Relaxed structures: K(110) on TiAl-ended Ti3AlC(001) (antiperovskite structure)

The metal film is strained to fit the substrate, and the learned potential PET-MAD placed it. DFT then relaxed the substrate's upper half and the film's two nearest planes, with the rest of the film rigid.

The strained film alone (28 K atoms), relaxed in r2SCAN+rVV10:
28
Lattice="-8.3208 8.3208 0 -4.1604 -12.4811 0 0 0 32.046" pbc="T T F"
K -2.526 -3.131 15.146
K -10.849 0.496 15.13
K -6.669 -5.897 15.228
K -10.795 -4.142 15.175
K -6.617 -1.038 15.229
K -2.538 1.675 15.178
K -6.599 3.677 15.202
K -0.727 -1.093 18.941
K -9.044 2.463 18.926
K -4.891 -8.786 18.953
K -9.037 -6.971 19.031
K -4.881 -3.985 19.006
K -9.042 -2.253 18.979
K -4.871 0.773 19.032
K -2.638 -7.463 22.806
K -6.798 -5.68 22.806
K -10.958 -3.897 22.806
K -2.638 -2.708 22.806
K -6.798 -0.925 22.806
K -2.638 2.046 22.806
K -6.798 3.829 22.806
K -4.718 -8.949 26.555
K -8.878 -7.166 26.555
K -4.718 -4.194 26.555
K -8.878 -2.411 26.555
K -0.557 -1.222 26.555
K -4.718 0.561 26.555
K -8.878 2.344 26.555

The substrate's slab alone (16 Al, 16 C and 48 Ti atoms), relaxed in r2SCAN+rVV10:
80
Lattice="-8.3208 8.3208 0 -4.1604 -12.4811 0 0 0 32.046" pbc="T T F"
C -6.24 -6.24 5.5
C -2.08 -6.24 5.5
C -10.401 -2.08 5.5
C -6.24 -2.08 5.5
C -2.08 -2.08 5.5
C -6.24 2.08 5.5
C -2.08 2.08 5.5
C -6.24 6.241 5.5
Ti -4.16 -10.401 5.815
Ti -6.241 -8.321 5.813
Ti -8.321 -6.24 5.815
Ti -4.16 -6.24 5.815
Ti -10.401 -4.16 5.813
Ti -6.241 -4.16 5.813
Ti -2.08 -4.16 5.813
Ti -8.321 -2.08 5.815
Ti -4.16 -2.08 5.815
Ti -10.401 0 5.813
Ti -6.241 0 5.813
Ti -2.08 0 5.813
Ti -8.321 2.08 5.815
Ti -4.16 2.08 5.815
Ti -6.241 4.16 5.813
Ti -8.321 6.241 5.815
Al -4.16 -8.321 7.747
Ti -6.241 -6.241 7.747
Ti -2.08 -6.24 7.747
Al -8.321 -4.16 7.747
Al -4.16 -4.16 7.747
Ti -10.401 -2.08 7.747
Ti -6.241 -2.08 7.747
Ti -2.08 -2.08 7.747
Al -8.321 0 7.747
Al -4.16 0 7.747
Al 0 0 7.747
Ti -6.241 2.08 7.747
Ti -2.08 2.08 7.747
Al -8.321 4.16 7.747
Al -4.16 4.16 7.747
Ti -6.241 6.241 7.747
Ti -4.16 -10.401 9.827
Ti -6.241 -8.321 9.827
Ti -8.321 -6.241 9.827
C -6.241 -6.241 9.827
Ti -4.16 -6.24 9.827
C -2.08 -6.24 9.827
Ti -10.401 -4.16 9.827
Ti -6.241 -4.16 9.827
Ti -2.08 -4.16 9.827
C -10.401 -2.08 9.827
Ti -8.321 -2.08 9.827
C -6.241 -2.08 9.827
Ti -4.16 -2.08 9.827
C -2.08 -2.08 9.827
Ti -10.401 0 9.827
Ti -6.241 0 9.827
Ti -2.08 0 9.827
Ti -8.321 2.08 9.827
C -6.241 2.08 9.827
Ti -4.16 2.08 9.827
C -2.08 2.08 9.827
Ti -6.241 4.16 9.827
Ti -8.321 6.241 9.827
C -6.241 6.241 9.827
Al -4.16 -8.321 11.765
Al -8.321 -4.161 11.765
Al -4.16 -4.16 11.765
Al -8.321 0 11.765
Al -4.16 0 11.765
Al 0 0 11.765
Al -8.321 4.16 11.765
Al -4.16 4.16 11.765
Ti -6.241 -6.24 11.875
Ti -2.081 -6.24 11.875
Ti -10.401 -2.08 11.875
Ti -6.241 -2.08 11.875
Ti -2.081 -2.08 11.875
Ti -6.241 2.08 11.875
Ti -2.081 2.08 11.875
Ti -6.241 6.241 11.875

The strained film alone (28 K atoms), relaxed in r2SCAN+rVV10:
28
Lattice="-8.3208 8.3208 0 -4.1604 -12.4811 0 0 0 32.046" pbc="T T F"
K -2.827 -7.55 13.955
K -6.987 -5.767 13.955
K -11.147 -3.984 13.955
K -2.826 -2.795 13.955
K -6.987 -1.012 13.955
K -2.827 1.96 13.955
K -6.987 3.743 13.955
K -4.918 -9.035 17.801
K -9.079 -7.252 17.801
K -4.918 -4.281 17.801
K -9.079 -2.498 17.801
K -0.758 -1.309 17.801
K -4.918 0.474 17.801
K -9.079 2.257 17.801
K -2.833 -7.556 21.543
K -6.993 -5.773 21.543
K -11.154 -3.99 21.543
K -2.833 -2.801 21.543
K -6.993 -1.018 21.543
K -2.833 1.953 21.543
K -6.993 3.736 21.543
K -4.913 -9.042 25.291
K -9.073 -7.259 25.291
K -4.913 -4.287 25.291
K -9.074 -2.504 25.291
K -0.753 -1.316 25.291
K -4.913 0.468 25.291
K -9.073 2.251 25.291
